Relaxed structures: Ni(001) on CaO(001) (rock salt structure)

The metal film is strained to fit the substrate, and the learned potential PET-MAD placed it. DFT then relaxed the substrate's upper half and the film's two nearest planes, with the rest of the film rigid.

The substrate's slab alone (36 Ca and 36 O atoms), relaxed in r2SCAN+rVV10:
72
Lattice="10.1394 0 0 0 10.1394 0 0 0 25.7884" pbc="T T F"
O 0 -0.001 5.522
O 3.38 -0.001 5.522
O 6.76 -0.001 5.522
Ca 1.69 1.689 5.5
Ca 5.07 1.689 5.5
Ca 8.45 1.689 5.5
O 0 3.379 5.522
O 3.38 3.379 5.522
O 6.76 3.379 5.522
Ca 1.69 5.069 5.5
Ca 5.07 5.069 5.5
Ca 8.45 5.069 5.5
O 0 6.759 5.522
O 3.38 6.759 5.522
O 6.76 6.759 5.522
Ca 1.69 8.449 5.5
Ca 5.07 8.449 5.5
Ca 8.45 8.449 5.5
Ca 0 0 7.859
Ca 3.38 0 7.859
Ca 6.76 0 7.859
O 1.69 1.69 7.859
O 5.07 1.69 7.859
O 8.45 1.69 7.859
Ca 0 3.38 7.859
Ca 3.38 3.38 7.859
Ca 6.76 3.38 7.859
O 1.69 5.07 7.859
O 5.07 5.07 7.859
O 8.45 5.07 7.859
Ca 0 6.76 7.859
Ca 3.38 6.76 7.859
Ca 6.76 6.76 7.859
O 1.69 8.45 7.859
O 5.07 8.45 7.859
O 8.45 8.45 7.859
O 0 0 10.268
O 3.38 0 10.268
O 6.76 0 10.268
Ca 1.69 1.69 10.257
Ca 5.07 1.69 10.257
Ca 8.45 1.69 10.257
O 0 3.38 10.268
O 3.38 3.38 10.268
O 6.76 3.38 10.268
Ca 1.69 5.07 10.257
Ca 5.07 5.07 10.257
Ca 8.45 5.07 10.257
O 0 6.759 10.268
O 3.38 6.759 10.268
O 6.76 6.759 10.268
Ca 1.69 8.449 10.257
Ca 5.07 8.449 10.257
Ca 8.45 8.449 10.257
Ca 0 0 12.62
Ca 3.38 0 12.62
Ca 6.76 0 12.62
O 1.69 1.69 12.596
O 5.07 1.69 12.596
O 8.45 1.69 12.596
Ca 0 3.38 12.62
Ca 3.38 3.38 12.62
Ca 6.76 3.38 12.62
O 1.69 5.07 12.596
O 5.07 5.07 12.596
O 8.45 5.07 12.596
Ca 0 6.759 12.62
Ca 3.38 6.759 12.62
Ca 6.76 6.759 12.62
O 1.69 8.449 12.596
O 5.07 8.449 12.596
O 8.45 8.449 12.596

The strained film alone (68 Ni atoms), relaxed in r2SCAN+rVV10:
68
Lattice="10.1394 0 0 0 10.1394 0 0 0 25.7884" pbc="T T F"
Ni 6.504 0.291 14.915
Ni 8.89 0.888 14.915
Ni 1.137 1.484 14.915
Ni 3.522 2.08 14.915
Ni 5.908 2.677 14.915
Ni 8.294 3.273 14.915
Ni 0.54 3.87 14.915
Ni 2.926 4.466 14.915
Ni 5.312 5.062 14.915
Ni 7.697 5.659 14.915
Ni 10.083 6.255 14.915
Ni 2.329 6.852 14.915
Ni 4.715 7.448 14.915
Ni 7.101 8.045 14.915
Ni 9.487 8.641 14.915
Ni 1.733 9.238 14.915
Ni 4.119 9.834 14.915
Ni 2.628 0.589 16.579
Ni 5.013 1.186 16.579
Ni 7.399 1.782 16.579
Ni 9.785 2.378 16.579
Ni 2.031 2.975 16.579
Ni 4.417 3.571 16.579
Ni 6.803 4.168 16.579
Ni 9.188 4.764 16.579
Ni 1.435 5.361 16.579
Ni 3.821 5.957 16.579
Ni 6.206 6.553 16.579
Ni 8.592 7.15 16.579
Ni 0.838 7.746 16.579
Ni 3.224 8.343 16.579
Ni 5.61 8.939 16.579
Ni 7.995 9.536 16.579
Ni 0.242 10.132 16.579
Ni 6.504 0.29 18.34
Ni 8.889 0.886 18.34
Ni 1.136 1.483 18.34
Ni 3.521 2.079 18.34
Ni 5.907 2.676 18.34
Ni 8.293 3.272 18.34
Ni 0.539 3.869 18.34
Ni 2.925 4.465 18.34
Ni 5.311 5.061 18.34
Ni 7.696 5.658 18.34
Ni 10.082 6.254 18.34
Ni 2.329 6.851 18.34
Ni 4.714 7.447 18.34
Ni 7.1 8.044 18.34
Ni 9.486 8.64 18.34
Ni 1.732 9.236 18.34
Ni 4.118 9.833 18.34
Ni 2.627 0.588 20.073
Ni 5.013 1.185 20.073
Ni 7.398 1.781 20.073
Ni 9.784 2.377 20.073
Ni 2.03 2.974 20.073
Ni 4.416 3.57 20.073
Ni 6.802 4.167 20.073
Ni 9.188 4.763 20.073
Ni 1.434 5.36 20.073
Ni 3.82 5.956 20.073
Ni 6.205 6.552 20.073
Ni 8.591 7.149 20.073
Ni 0.837 7.745 20.073
Ni 3.223 8.342 20.073
Ni 5.609 8.938 20.073
Ni 7.995 9.535 20.073
Ni 0.241 10.131 20.073
